Relaxed point defects in InSb3S6 (Cmc21)

Each is one defect in a periodic cell, named by the atoms that it adds and removes. Nearby atoms may have rearranged, and its site needn't be the most stable one. Unless it was free, the lattice is the bulk crystal's, which may come from another functional.

In in place of one S atom (In7S35Sb18, charge +3), loosely relaxed in r2SCAN+rVV10:
60
Lattice="-5.6141 6.955 -6.6838 -5.6141 -6.955 -6.6838 -11.2281 0 6.6838" pbc="T T T"
Sb -9.257 1.648 -10.858
S -11.226 -0.691 -8.989
S -9.24 -3.754 -8.885
S -15.057 -0.461 -8.848
S -7.551 3.163 -8.703
Sb -13.283 -1.502 -7.478
Sb -9.194 -1.472 -7.544
Sb -7.197 4.975 -7.084
Sb -16.961 1.534 -6.935
In -11.202 2.783 -6.751
In -5.666 -3.903 -6.68
S -19.052 0.455 -5.878
S -5.457 3.732 -5.809
S -11.239 -2.927 -5.712
S -10.892 0.528 -5.73
S -5.708 -6.145 -5.491
S -7.213 0.282 -5.504
S -9.173 3.643 -5.488
S -13.161 3.622 -5.445
S -14.841 -3.097 -5.297
S -7.583 -3.03 -5.199
S -15.444 0.601 -5.136
Sb -9.118 1.468 -4.22
Sb -13.497 1.638 -3.983
Sb -7.656 -5.24 -3.885
Sb -6.046 -1.483 -3.782
Sb -16.911 -1.582 -3.573
Sb -11.109 5.252 -3.632
In -5.669 3.958 -3.364
In -11.303 -2.926 -3.281
In -16.805 3.916 -3.332
S -5.65 -3.845 -2.478
S -11.181 3.002 -2.505
S -16.982 -3.845 -2.4
S -18.741 -0.333 -2.306
S -12.891 6.386 -2.262
S -14.79 2.986 -2.204
S -11.219 -0.715 -2.131
S -13.252 -3.77 -1.991
S -9.334 -3.81 -2.009
S -7.464 -0.515 -2.044
S -7.642 3.277 -2.016
S -15.257 -0.666 -1.89
In -3.6 0.294 -1.661
Sb -14.491 5.335 -0.77
Sb -9.262 -1.651 -0.715
Sb -13.323 -1.705 -0.521
Sb -16.661 1.189 -0.487
Sb -5.834 1.809 -0.055
In -11.041 2.981 -0.076
S -11.372 -3.148 0.923
S -3.731 0.768 1.025
S -11.111 0.729 1.098
S -13.081 3.743 1.17
S -14.945 -3.073 1.269
S -14.985 0.452 1.253
S -7.392 0.584 1.345
Sb -13.173 1.63 2.45
Sb -9.175 1.712 2.689
S -11.091 -0.828 4.603

In in place of one S atom (In7S35Sb18, charge -1), loosely relaxed in r2SCAN+rVV10:
60
Lattice="-5.6141 6.955 -6.6838 -5.6141 -6.955 -6.6838 -11.2281 0 6.6838" pbc="T T T"
S -15.015 -0.29 -9.051
S -11.329 -0.709 -9.033
S -7.514 -0.57 -8.945
S -9.381 -3.814 -8.574
Sb -13.322 -1.39 -7.621
Sb -7.072 5.184 -7.591
Sb -9.121 -1.615 -7.413
Sb -16.807 1.591 -6.929
In -11.258 3.077 -6.7
S -5.934 -6.37 -5.929
S -7.598 -3.136 -5.663
S -11.194 -2.923 -5.67
S -11.225 0.779 -5.61
S -18.675 0.609 -5.516
S -5.133 3.473 -5.513
S -9.212 3.776 -5.466
S -14.852 -3.234 -5.307
S -7.395 0.429 -5.279
S -15.151 0.59 -5.308
S -13.227 3.761 -5.31
Sb -7.875 -5.425 -4.657
Sb -9.228 1.688 -4.136
Sb -13.227 1.618 -4.022
Sb -20.173 1.768 -3.982
Sb -16.832 -1.55 -3.702
Sb -11.268 5.411 -3.578
In -16.512 3.729 -3.39
In -11.356 -2.95 -3.259
Sb -5.852 -1.504 -3.288
In -5.704 3.881 -3.231
S -17.049 -3.86 -2.556
S -11.196 3.107 -2.471
S -5.661 -3.876 -2.421
S -18.632 2.959 -2.275
S -11.248 -0.663 -2.195
In -3.457 -0.251 -2.12
S -7.811 3.322 -2.07
S -12.954 6.432 -2.068
S -13.301 -3.788 -1.978
S -9.303 -3.644 -2.004
S -15.136 -0.615 -2.048
S -14.69 2.997 -1.9
S -7.21 -0.607 -1.423
Sb -13.466 -1.625 -0.586
Sb -9.404 -1.58 -0.637
Sb -14.523 5.227 -0.645
In -16.82 -4.035 -0.134
Sb -16.791 1.345 -0.058
Sb -5.982 1.785 -0.069
In -11.134 2.881 -0.041
S -3.928 0.401 0.515
S -11.34 -3.158 0.92
S -12.887 4.224 0.957
S -14.987 -3.139 1.248
S -15.041 0.135 1.225
S -11.373 0.757 1.231
S -7.087 0.846 1.896
Sb -13.588 1.669 2.621
Sb -9.336 1.705 2.835
S -11.059 -0.881 4.101

In in place of one S atom (In7S35Sb18, charge -3), loosely relaxed in r2SCAN+rVV10:
60
Lattice="-5.6141 6.955 -6.6838 -5.6141 -6.955 -6.6838 -11.2281 0 6.6838" pbc="T T T"
S -11.136 0.596 -12.197
Sb -9.321 1.681 -10.723
S -7.53 -0.519 -8.885
S -11.141 -0.837 -8.831
S -15.027 -0.585 -8.673
S -7.52 3.24 -8.705
S -9.285 -3.898 -8.503
Sb -7.324 5.479 -7.529
Sb -9.208 -1.619 -7.286
Sb -13.154 -1.743 -7.192
Sb -16.779 1.641 -7.022
In -11.151 2.91 -6.7
In -5.747 -4.12 -6.591
S -11.244 -2.951 -5.688
S -10.888 0.646 -5.723
S -18.732 0.614 -5.584
S -5.366 3.832 -5.636
S -7.834 -3.471 -5.469
S -13.156 3.741 -5.486
S -14.829 -3.139 -5.396
S -7.194 0.534 -5.384
S -9.188 3.802 -5.429
S -15.241 0.618 -5.32
Sb -9.116 1.624 -4.211
Sb -8.043 -5.438 -3.946
Sb -13.541 1.781 -3.934
Sb -5.868 -1.642 -3.682
Sb -11.056 5.382 -3.541
Sb -16.921 -1.605 -3.428
In -16.795 3.98 -3.361
In -11.301 -2.741 -3.307
In -5.553 3.844 -3.258
S -11.216 3.097 -2.461
S -5.761 -3.893 -2.439
S -16.862 -3.878 -2.332
In -3.843 -0.254 -2.255
S -14.771 3.176 -2.259
S -12.933 6.623 -2.332
S -7.54 -0.529 -2.155
S -9.366 -3.813 -2.142
S -11.291 -0.591 -2.053
S -15.082 -0.496 -2.073
S -13.212 -3.716 -2.042
S -7.555 3.159 -1.971
Sb -13.358 -1.606 -0.673
Sb -9.167 -1.529 -0.624
Sb -5.56 1.467 -0.443
Sb -14.25 5.836 -0.418
Sb -16.681 1.642 -0.114
In -11.191 3.097 -0.047
S -11.324 -3.121 0.886
S -7.689 0.383 0.947
S -13.165 4.053 1.008
S -11.243 0.823 1.061
S -3.984 0.372 1.198
S -15.009 -3.162 1.303
S -14.967 0.42 1.285
Sb -9.157 1.529 2.48
Sb -13.271 1.553 2.744
S -11.355 -0.614 4.088

In in place of one Sb atom (In7S36Sb17, charge -2), relaxed in r2SCAN+rVV10:
60
Lattice="-5.6141 6.955 -6.6838 -5.6141 -6.955 -6.6838 -11.2281 0 6.6838" pbc="T T T"
S -11.232 0.724 -12.189
Sb -9.16 1.788 -10.594
S -14.945 -0.488 -8.965
S -11.226 -0.764 -8.935
S -7.64 3.301 -8.757
S -9.27 -3.826 -8.741
S -7.356 -0.619 -8.69
Sb -13.296 -1.574 -7.537
Sb -9.108 -1.71 -7.388
Sb -16.862 1.554 -6.757
In -11.205 2.866 -6.737
S -11.261 -3.194 -5.752
S -5.659 3.887 -5.757
S -7.57 -3.168 -5.495
S -14.972 0.408 -5.521
S -11.26 0.645 -5.521
S -7.494 0.617 -5.535
S -13.149 3.701 -5.384
S -9.336 3.802 -5.376
S -14.864 -3.246 -5.346
S -18.495 0.599 -5.171
Sb -13.259 1.549 -4.126
Sb -7.703 -5.226 -4.011
Sb -9.131 1.681 -4.007
In -5.689 -1.37 -3.824
Sb -11.216 5.299 -3.586
Sb -16.835 -1.641 -3.528
In -11.25 -3.148 -3.325
In -5.613 3.935 -3.349
In -16.838 3.965 -3.3
S -16.893 -3.926 -2.434
S -5.67 -3.877 -2.444
S -3.536 -0.252 -2.372
S -11.207 3.068 -2.387
S -11.334 -0.833 -2.294
S -7.664 -0.287 -2.212
S -9.222 -3.776 -2.109
S -15.083 -0.593 -2.07
S -7.607 3.169 -2.107
S -13.24 -3.864 -2.019
S -14.863 3.192 -1.996
S -12.83 6.336 -1.882
Sb -9.179 -1.457 -0.856
Sb -13.296 -1.704 -0.756
Sb -2.007 -1.242 -0.843
Sb -14.663 5.297 -0.647
Sb -16.945 1.693 -0.248
Sb -5.653 1.494 -0.14
In -16.811 -4.047 -0.01
In -11.246 2.993 0.034
S -11.181 -3.125 0.97
S -15.073 0.595 1.068
S -11.198 0.692 1.055
S -3.841 0.505 1.217
S -13.208 3.841 1.245
S -14.877 -3.184 1.269
S -7.328 0.451 1.416
Sb -9.245 1.543 2.585
Sb -13.461 1.563 2.616
S -11.131 -0.69 4.397

In in place of one Sb atom (In7S36Sb17, charge -1, atomic moments summing to 0.6 μB), relaxed in r2SCAN+rVV10:
60
Lattice="-5.6141 6.955 -6.6838 -5.6141 -6.955 -6.6838 -11.2281 0 6.6838" pbc="T T T"
S -11.223 0.786 -12.233
Sb -9.202 1.791 -10.635
S -14.887 -0.48 -9.069
S -11.225 -0.774 -8.958
S -7.611 3.264 -8.756
S -9.277 -3.821 -8.712
S -7.402 -0.55 -8.714
Sb -13.304 -1.575 -7.558
Sb -9.138 -1.673 -7.406
Sb -16.898 1.575 -6.803
In -11.179 2.907 -6.728
S -11.269 -3.152 -5.751
S -5.65 3.882 -5.773
S -15.012 0.394 -5.569
S -11.257 0.65 -5.583
S -14.904 -3.214 -5.366
S -7.517 -3.055 -5.41
S -7.348 0.55 -5.388
S -13.167 3.711 -5.445
S -9.271 3.737 -5.374
S -18.579 0.642 -5.249
Sb -13.284 1.533 -4.213
Sb -7.698 -5.25 -4.106
Sb -9.118 1.637 -4.019
In -5.672 -1.502 -3.697
Sb -16.853 -1.587 -3.511
Sb -11.22 5.284 -3.519
In -5.612 3.909 -3.357
In -11.257 -3.117 -3.326
In -16.815 3.984 -3.307
S -16.928 -3.866 -2.433
S -5.659 -3.849 -2.439
S -3.619 -0.362 -2.413
S -11.187 3.033 -2.408
S -11.287 -0.81 -2.29
S -7.491 -0.427 -2.156
S -9.237 -3.798 -2.093
S -15.087 -0.548 -2.071
S -7.607 3.143 -2.109
S -13.255 -3.823 -2.015
S -14.845 3.203 -2.002
S -12.697 6.251 -1.719
Sb -2.044 -1.381 -0.886
Sb -13.265 -1.651 -0.771
Sb -9.125 -1.577 -0.843
Sb -14.672 5.256 -0.596
Sb -5.684 1.545 -0.15
Sb -16.923 1.654 -0.237
In -16.808 -3.951 -0.019
In -11.292 3.022 0.017
S -11.198 -3.11 0.961
S -3.776 0.558 1.104
S -11.249 0.725 1.059
S -15.176 0.527 1.204
S -14.925 -3.077 1.344
S -13.264 3.809 1.259
S -7.322 0.509 1.469
Sb -13.456 1.53 2.624
Sb -9.266 1.587 2.572
S -11.189 -0.686 4.412
